Relaxed crystal structures

Rb2PbTa2O7 (I4/mmm), relaxed in r2SCAN:
{"group": "I4/mmm", "cell": {"a": 4.01, "c": 22.631}, "sites": [["Rb", "4e", 0, 0, 0.1929], ["Pb", "2a", 0, 0, 0], ["Ta", "4e", 0, 0, 0.4064], ["O", "2b", 0, 0, 0.5], ["O", "4e", 0, 0, 0.3247], ["O", "8g", 0, 0.5, 0.0864]]}

Rb2SnTa2O7 (Fmm2), relaxed in r2SCAN:
{"group": "Fmm2", "cell": {"a": 5.667, "b": 22.582, "c": 5.736}, "sites": [["Rb", "8c", 0, 0.1926, 0], ["Sn", "4a", 0, 0, 0.0809], ["Ta", "8c", 0, 0.0943, 0.5096], ["O", "4a", 0, 0, 0.4548], ["O", "8c", 0, 0.1757, 0.4911], ["O", "16e", 0.2418, 0.087, 0.227]]}

Cs2BaTa2O7 (I4/mmm), relaxed in r2SCAN:
{"group": "I4/mmm", "cell": {"a": 4.05, "c": 24.213}, "sites": [["Cs", "4e", 0, 0, 0.1913], ["Ba", "2a", 0, 0, 0], ["Ta", "4e", 0, 0, 0.4114], ["O", "2b", 0, 0, 0.5], ["O", "4e", 0, 0, 0.3353], ["O", "8g", 0, 0.5, 0.0824]]}

Rb2PbTa2O7 (Fmm2), relaxed in r2SCAN:
{"group": "Fmm2", "cell": {"a": 5.674, "b": 22.624, "c": 5.704}, "sites": [["Rb", "8c", 0, 0.1928, 0], ["Pb", "4a", 0, 0, 0.0456], ["Ta", "8c", 0, 0.0942, 0.5074], ["O", "4a", 0, 0, 0.4718], ["O", "8c", 0, 0.1756, 0.4937], ["O", "16e", 0.2462, 0.0871, 0.237]]}

Ag2SrTa2O7 (C2/m), relaxed in r2SCAN:
{"group": "C2/m", "cell": {"a": 5.589, "b": 5.611, "c": 11.549, "beta": 109.82}, "sites": [["Sr", "2a", 0, 0, 0], ["Ag", "4f", 0.25, 0.25, 0.5], ["Ta", "4i", 0.6381, 0, 0.1902], ["O", "2b", 0, 0.5, 0], ["O", "4i", 0.7551, 0, 0.3653], ["O", "8j", 0.3702, 0.2499, 0.1716]]}

Cs2CaTa2O7 (Fmm2), relaxed in r2SCAN:
{"group": "Fmm2", "cell": {"a": 5.654, "b": 24.035, "c": 5.686}, "sites": [["Cs", "8c", 0, 0.1908, 0], ["Ca", "4a", 0, 0, 0.0454], ["Ta", "8c", 0, 0.0848, 0.5091], ["O", "4a", 0, 0, 0.475], ["O", "8c", 0, 0.1621, 0.4942], ["O", "16e", 0.2474, 0.0764, 0.2405]]}

Cs2CaTa2O7 (Imm2), relaxed in r2SCAN:
{"group": "Imm2", "cell": {"a": 3.985, "b": 23.95, "c": 4.056}, "sites": [["Cs", "4d", 0, 0.1908, 0], ["Ca", "2a", 0, 0, 0.0786], ["Ta", "4d", 0, 0.415, 0.0172], ["O", "2b", 0, 0.5, 0.951], ["O", "4d", 0, 0.3376, 0.9898], ["O", "4d", 0, 0.0765, 0.4816], ["O", "4d", 0, 0.4229, 0.4865]]}
